Relaxed structures: Fd-3m LiGa(110) on R3m GeTe(11-20)

1 cell of LiGa(110) on 1 of GeTe(11-20), with [1-10] along [1-10-1]; the film is strained by +1.1% and −3.8% in the plane and +0.8% along its normal. The learned potential PET-MAD placed the film on the substrate, for up to three pairs of terminations. DFT then relaxed up to 6 Å on each side of the interface, with the rest of the substrate held and the rest of the film rigid, and the same atoms of each slab alone.

The interface (12 Ga, 11 Ge, 12 Li and 11 Te atoms), relaxed in r2SCAN+rVV10:
46
Lattice="4.3195 0 0 0.281 6.0019 0 0 0 48" pbc="T T F"
Te 4.105 2.761 6.716
Ge 4.02 0.068 6.986
Ge 2.08 2.937 8.597
Te 2.084 5.783 8.79
Te 4.142 2.795 10.983
Ge 4.233 0.078 11.062
Ge 2.281 2.988 13.047
Te 2.133 5.795 13.047
Te 4.152 2.794 15.135
Ge 4.582 5.989 15.135
Ge 2.281 2.988 17.223
Te 2.133 5.795 17.223
Te 4.152 2.794 19.312
Ge 4.582 5.989 19.312
Ge 2.281 2.988 21.4
Te 2.133 5.795 21.4
Te 4.152 2.764 23.513
Ge 4.595 5.928 23.535
Ge 2.162 2.939 25.482
Te 2.2 5.736 25.591
Te 4.021 2.647 27.737
Ge 0.409 5.8 27.75
Li 1.809 2.575 29.425
Ga 1.863 5.448 29.95
Li 3.821 0.985 30.143
Ga 3.958 4.068 30.285
Li 1.769 3.901 32.096
Ga 1.646 0.976 32.159
Ga 3.867 2.429 32.339
Li 4.046 5.518 32.451
Li 1.704 2.425 34.422
Ga 1.851 5.422 34.443
Ga 3.926 3.928 34.511
Li 3.795 0.947 34.568
Ga 1.637 0.916 36.706
Ga 3.877 2.431 36.706
Li 1.778 3.932 36.723
Li 4.015 5.419 36.721
Li 3.794 0.9 38.905
Li 1.714 2.447 38.902
Ga 3.938 3.939 38.929
Ga 1.848 5.41 38.934
Ga 1.643 0.989 41.081
Ga 3.859 2.367 41.083
Li 4.012 5.513 41.343
Li 1.759 3.835 41.353

The strained slab of Fd-3m LiGa(110) alone (12 Ga and 12 Li atoms), relaxed in r2SCAN+rVV10:
24
Lattice="4.3195 0 0 0.281 6.0019 0 0 0 25.6" pbc="T T F"
Li 3.779 0.789 6.867
Li 1.723 2.53 6.947
Ga 3.946 3.981 7.3
Ga 1.838 5.357 7.311
Ga 1.638 0.948 9.429
Ga 3.865 2.388 9.414
Li 1.768 3.879 9.476
Li 4.018 5.466 9.456
Li 3.8 0.931 11.677
Li 1.708 2.413 11.687
Ga 3.932 3.925 11.691
Ga 1.856 5.42 11.696
Ga 1.633 0.914 13.908
Ga 3.873 2.429 13.907
Li 1.775 3.93 13.925
Li 4.011 5.417 13.923
Li 3.79 0.898 16.107
Li 1.711 2.445 16.104
Ga 3.934 3.937 16.13
Ga 1.844 5.408 16.136
Ga 1.639 0.987 18.283
Ga 3.856 2.365 18.285
Li 4.009 5.511 18.545
Li 1.756 3.833 18.555
